Relaxed structures: Si/Si0.3125Ge0.6875 on Si0.5Ge0.5(001)

Each layer is strained to the substrate's lattice, and an alloy is one quasirandom cell.

A superlattice of the two layers (Ge34Si62), relaxed in r2SCAN:
96
Lattice="7.8362 0 0 0 7.8362 0 0 0 32.8458" pbc="T T T"
Si 0 0.004 0.708
Si 3.918 0.023 0.669
Si 0.006 3.914 0.697
Si 3.913 3.895 0.661
Si 1.969 0.004 2.019
Si 5.868 0.004 2.018
Si 1.967 3.914 2.015
Si 5.869 3.914 2.005
Si 1.964 5.876 3.347
Si 5.872 5.874 3.343
Si 1.962 1.96 3.355
Si 5.874 1.962 3.351
Si 0 1.96 4.684
Si 3.919 1.959 4.689
Si 0 5.876 4.677
Si 3.919 5.877 4.685
Si 3.919 -0.001 6.02
Si 0 3.92 6.017
Si 3.918 3.919 6.021
Si 0 7.835 6.016
Si 1.959 0 7.354
Si 5.878 0 7.353
Si 1.959 3.918 7.354
Si 5.878 3.918 7.354
Si 1.96 1.959 8.689
Si 5.877 1.959 8.688
Si 1.96 5.877 8.689
Si 5.876 5.877 8.688
Si -0.001 1.959 10.022
Si 3.919 1.96 10.026
Si -0.001 5.877 10.02
Si 3.919 5.877 10.025
Si 3.919 0 11.361
Si 3.92 3.918 11.363
Si 7.834 3.919 11.355
Si 0 7.835 11.353
Si 1.955 -0.001 12.689
Si 5.882 -0.001 12.691
Si 1.954 3.919 12.689
Si 5.882 3.919 12.7
Si 1.952 1.96 14.019
Si 5.885 1.954 14.029
Si 1.947 5.877 14.023
Si 5.89 5.882 14.033
Si 3.914 1.956 15.335
Si 3.914 5.881 15.335
Si 0.005 1.955 15.375
Si 0.005 5.881 15.388
Si 0.025 0.009 16.729
Ge 3.891 0 16.72
Si 0 3.908 16.708
Ge 3.918 3.918 16.706
Si 1.936 0.009 18.106
Ge 5.9 0.007 18.11
Ge 1.929 3.91 18.114
Ge 5.907 3.911 18.118
Ge 1.973 1.927 19.537
Ge 1.944 5.909 19.501
Ge 5.89 5.882 19.535
Ge 5.859 1.954 19.562
Si 3.911 1.954 20.94
Ge 3.906 5.881 20.933
Ge 0.003 1.929 20.98
Ge 0.01 5.909 20.966
Ge 3.911 0.027 22.348
Ge 3.907 3.89 22.342
Ge 0.009 3.928 22.368
Si 0.005 7.828 22.373
Ge 1.932 0.003 23.782
Ge 1.959 3.915 23.807
Ge 5.875 3.942 23.781
Ge 5.903 7.812 23.757
Si 1.923 1.954 25.175
Ge 5.916 1.95 25.181
Si 1.976 5.882 25.168
Si 5.861 5.887 25.173
Ge 3.888 1.949 26.526
Si 3.914 5.888 26.502
Si 0.032 1.954 26.577
Ge 0.006 5.881 26.553
Si 0.031 0.023 27.938
Si 0.007 3.894 27.915
Ge 3.914 3.95 27.903
Ge 3.888 7.804 27.933
Si 1.937 0 29.32
Ge 5.902 0.005 29.31
Ge 1.935 3.918 29.318
Ge 5.903 3.912 29.309
Ge 1.984 1.932 30.734
Ge 1.944 5.904 30.719
Ge 5.893 5.877 30.733
Ge 5.852 1.959 30.757
Ge 3.915 5.881 32.147
Ge 0.005 1.954 32.166
Si 3.913 1.954 32.153
Ge 0.004 5.883 32.18
